Relaxed surfaces of KTlLa4O4Te3 (C2/m)

Miller indices refer to the conventional cell with roughly a = 38.1 Å, b = 4.2 Å, c = 8.3 Å, beta = 96.3°. A slab's termination, or an adsorbate's site, needn't be the most stable one. Unless it was free, the lattice is the bulk crystal's, which may come from another functional.

A (100) slab (2 K, 8 La, 8 O, 6 Te and 2 Tl atoms), relaxed in r2SCAN:
26
Lattice="4.1586 0 0 0 8.3146 0 0 0 32.4706" pbc="T T F"
K 0 3.165 7.959
Tl 0 7.321 8.012
Te 2.079 1.036 9.697
Te 2.079 5.292 9.696
La 0 3.162 11.784
La 0 7.319 11.777
O 0 1.089 12.964
O 2.079 3.162 12.957
O 0 5.235 12.964
O 2.079 7.319 12.972
La 2.079 1.082 14.147
La 2.079 5.242 14.147
Te 0 3.16 16.235
Te 0 7.317 16.235
La 2.079 1.077 18.324
La 2.079 5.238 18.324
O 0 1.085 19.507
O 2.079 3.157 19.514
O 0 5.231 19.506
O 2.079 7.315 19.498
La 0 3.157 20.686
La 0 7.315 20.694
Te 2.079 1.028 22.775
Te 2.079 5.284 22.774
K 0 3.155 24.512
Tl 0 7.313 24.458

A (312) slab (8 K, 32 La, 32 O, 24 Te and 8 Tl atoms), relaxed in r2SCAN with the first 44 atoms held:
104
Lattice="11.7604 0 0 2.5893 20.0149 0 0 0 26.8413" pbc="T T F"
La 5.53 16.188 11.372
La 11.406 16.206 11.374
O 1.476 1.722 11.649
O 10.283 1.737 11.64
O 7.342 1.752 11.644
Tl 2.798 6.863 11.631
O 4.414 1.738 11.652
K 8.884 7.061 11.911
Te 2.588 18.184 12.024
Te 8.468 18.184 12.024
K 5.463 9.291 12.136
Tl 11.548 9.489 12.417
O 4.063 14.615 12.407
O 7.004 14.6 12.404
O 9.932 14.614 12.396
O 12.87 14.63 12.398
La 2.94 0.147 12.674
La 8.817 0.164 12.676
Te 8.504 10.95 12.786
Te 2.569 11.143 12.792
La 5.872 2.414 13.408
La 11.764 2.396 13.415
La 5.533 13.023 13.434
La 11.401 13.041 13.427
Te 8.836 4.294 14.05
Te 2.901 4.487 14.056
La 2.589 15.272 14.166
La 8.465 15.29 14.167
O 1.473 0.822 14.446
O 4.401 0.837 14.437
O 7.342 0.821 14.434
O 10.295 0.807 14.443
Tl 11.618 5.948 14.424
K 5.943 6.146 14.705
Te 5.527 17.268 14.818
Te 11.407 17.268 14.818
K 2.522 8.376 14.93
Tl 8.607 8.574 15.211
O 4.063 13.684 15.198
O 6.991 13.699 15.189
O 9.929 13.715 15.192
O 12.882 13.7 15.201
La 2.588 19.246 15.468
La 8.465 19.264 15.47
Te 2.912 6.132 8.064
La 11.718 4.278 8.155
La 5.93 4.358 8.216
Te 8.806 6.407 8.292
Tl 5.304 7.932 8.83
K 11.888 8.255 8.767
O 1.324 2.779 8.93
O 10.382 2.792 8.947
O 4.57 2.84 8.975
O 7.255 2.843 8.981
La 2.581 17.124 8.968
La 8.473 17.102 8.976
K 8.321 10.086 9.089
Te 5.539 19.098 9.168
Te 11.398 19.093 9.162
O 7.12 15.624 9.745
O 9.825 15.612 9.736
O 12.983 15.644 9.729
O 3.939 15.658 9.741
Tl 2.821 10.278 9.773
La 11.751 1.128 9.894
La 5.89 1.153 9.891
Te 11.484 11.726 9.906
Te 5.464 12.014 9.88
La 2.925 3.292 10.529
La 8.835 3.332 10.572
La 2.588 13.977 10.646
La 8.465 13.952 10.662
Te 11.815 5.33 11.179
Te 5.804 5.594 11.231
Te 5.601 9.843 15.61
Te 11.351 10.107 15.663
La 2.94 1.485 16.179
La 8.817 1.46 16.195
La 2.57 12.104 16.269
La 8.48 12.145 16.312
Te 11.681 3.711 16.935
La 11.415 14.309 16.947
Te 5.941 3.423 16.961
La 5.515 14.284 16.951
Tl 8.584 5.159 17.069
O 4.169 19.84 17.105
O 6.875 19.828 17.096
O 10.055 19.794 17.101
O 12.772 19.807 17.113
Te 2.596 16.359 17.679
Te 8.456 16.354 17.674
K 3.084 5.351 17.752
O 4.15 12.594 17.86
O 6.835 12.597 17.866
O 12.783 12.645 17.895
O 10.081 12.658 17.911
La 5.522 18.349 17.865
La 11.413 18.328 17.873
Tl 6.101 7.505 18.012
K 11.277 7.182 18.074
Te 2.599 9.03 18.549
La 5.475 11.079 18.625
La 11.447 11.159 18.686
Te 8.493 9.305 18.777

A (310) slab (6 K, 24 La, 24 O, 18 Te and 6 Tl atoms), relaxed in r2SCAN with the first 32 atoms held:
78
Lattice="8.3146 0 0 -2.5774 20.0164 0 0 0 27.5639" pbc="T T F"
Te -0.447 10.47 11.714
Te 2.104 4.186 11.841
Te 3.634 10.646 11.771
Te 1.58 17.424 11.806
Te 5.737 17.424 11.806
Te 6.184 4.363 11.899
O 2.07 0.516 12.826
O 6.243 0.521 12.827
O 1.569 13.679 12.766
O 5.747 13.653 12.758
K 5.646 8.132 13.135
La -0.501 14.798 13.133
La 3.661 14.782 13.128
La 4.165 1.636 13.193
La -0.009 1.651 13.198
Tl 1.779 8.394 13.221
Tl 3.958 5.142 14.343
K 0.091 5.404 14.429
La 1.572 11.9 14.371
La 5.747 11.886 14.366
La -0.501 18.771 14.436
La 3.661 18.755 14.431
O -0.506 13.016 14.737
O 3.667 13.02 14.738
O 1.59 19.874 14.798
O 5.727 19.9 14.806
Te -0.447 9.174 15.665
Te 3.634 9.35 15.723
Te 2.104 2.89 15.792
Te 1.58 16.129 15.758
Te 5.737 16.129 15.758
Te 6.184 3.067 15.85
K 5.225 8.847 7.02
Te 3.542 11.761 7.904
Te 5.897 5.542 7.959
Te 5.728 18.522 8.111
O 2.046 1.986 9.026
O 5.777 14.821 8.963
O 1.552 15.083 8.974
O 6.211 1.831 9.064
La 3.755 15.85 9.143
La -0.104 2.841 9.29
Tl 2.263 9.45 9.323
La -0.582 15.949 9.297
La 4.178 2.858 9.371
K -0.059 6.904 10.307
Tl 4.267 6.492 10.436
La 5.703 13.029 10.447
La 1.609 13.18 10.423
La 2.003 0.081 10.468
La 3.701 19.993 10.494
O 4.15 1.059 10.819
O -0.513 14.196 10.802
O 3.68 14.269 10.82
O -0.031 1.19 10.881
O 1.577 12.376 16.694
O 5.759 12.438 16.723
O -0.486 19.284 16.746
O 3.669 19.357 16.764
La 4.143 0.472 17.096
Tl 1.474 7.079 17.132
La 3.62 13.454 17.094
La -0.433 13.557 17.071
La 0.047 0.391 17.162
K 5.798 6.592 17.265
La 5.824 10.655 18.154
Tl 3.369 4.123 18.275
La 1.544 10.733 18.328
La 3.599 17.6 18.266
La -0.394 17.693 18.412
O 3.719 11.555 18.541
O -0.517 11.708 18.503
O 5.724 18.502 18.601
O 1.63 18.694 18.588
Te 1.601 15.012 19.454
Te -0.152 8.003 19.616
Te 2.088 1.799 19.664
K 0.435 4.703 20.606

A (201) slab (8 K, 32 La, 32 O, 24 Te and 8 Tl atoms), relaxed in r2SCAN with the first 46 atoms held:
104
Lattice="8.3171 0 0 2.0793 21.9176 0 0 0 30.0704" pbc="T T F"
K 2.079 14.66 12.081
K 6.238 14.66 12.081
La 2.079 4.922 12.19
La 6.238 4.922 12.19
La 4.159 8.011 12.825
La 8.317 8.011 12.825
Te 4.159 17.365 12.852
Te 8.317 17.365 12.852
O 4.159 21.16 13.057
O 8.317 21.16 13.057
O 2.079 6.989 13.411
O 6.238 6.989 13.411
Te 2.079 10.95 13.586
Te 6.238 10.95 13.586
La 2.079 20.126 13.646
La 6.238 20.126 13.646
La 2.079 1.294 14.268
La 6.238 1.294 14.268
Tl 4.159 13.361 14.771
Tl 8.317 13.361 14.771
O 4.159 0.26 14.866
O 8.317 0.26 14.866
Te 4.159 4.132 15.035
Te 8.317 4.132 15.035
O 4.159 8.004 15.205
O 8.317 8.004 15.205
Tl 2.079 16.821 15.3
Tl 6.238 16.821 15.3
La 2.079 6.97 15.802
La 6.238 6.97 15.802
La 4.159 10.055 16.425
La 8.317 10.055 16.425
Te 4.159 19.231 16.484
Te 8.317 19.231 16.484
O 2.079 1.274 16.66
O 6.238 1.274 16.66
O 2.079 9.022 17.014
O 6.238 9.022 17.014
La 4.159 0.253 17.246
La 8.317 0.253 17.246
Te 2.079 12.817 17.219
Te 6.238 12.817 17.219
La 2.079 3.342 17.88
La 6.238 3.342 17.88
K 4.159 15.521 17.99
K 8.317 15.521 17.99
Tl 2.089 14.357 7.143
Tl 6.23 14.4 7.135
O 4.158 3.939 8.049
Te 8.314 0.313 8.051
O 8.317 4.117 8.063
La 2.004 3.073 8.557
La 6.313 3.073 8.557
La 4.158 6.013 9.301
La 8.317 6.114 9.327
Te 8.32 14.934 9.319
Te 4.156 15.148 9.279
O 4.169 19.009 9.606
O 8.307 18.985 9.602
O 2.074 4.98 9.812
O 6.243 4.98 9.812
Te 2.101 8.59 9.918
Te 6.216 8.59 9.919
La 2.086 18.106 10.027
La 6.233 18.099 10.125
K 8.317 11.231 10.439
K 4.159 11.252 10.462
La 4.105 21.111 10.644
La 8.369 21.101 10.642
Te 4.16 1.939 11.063
O 6.239 20.142 11.203
O 2.079 20.082 11.265
Te 8.318 2.18 11.553
O 4.158 5.887 11.633
O 8.317 5.924 11.647
O 4.159 2.34 18.423
O 8.317 2.377 18.438
Te 4.158 6.083 18.518
O 4.159 10.099 18.806
O 8.316 10.039 18.867
Te 8.315 6.325 19.008
La 2.132 9.071 19.427
La 6.185 9.081 19.429
K 2.079 18.93 19.608
K 6.238 18.95 19.632
La 8.322 12.082 19.945
La 4.152 12.076 20.043
Te 4.137 21.591 20.152
Te 8.339 21.591 20.151
O 2.085 3.284 20.258
O 6.232 3.284 20.258
O 2.069 11.173 20.464
O 6.248 11.196 20.469
La 4.159 2.15 20.743
La 8.317 2.251 20.77
Te 2.082 15.033 20.791
Te 6.235 15.247 20.751
La 2.155 5.191 21.514
La 6.163 5.191 21.513
O 4.159 4.147 22.007
O 8.318 4.325 22.021
Te 4.162 7.951 22.02
Tl 4.149 15.824 22.928
Tl 8.325 15.781 22.935
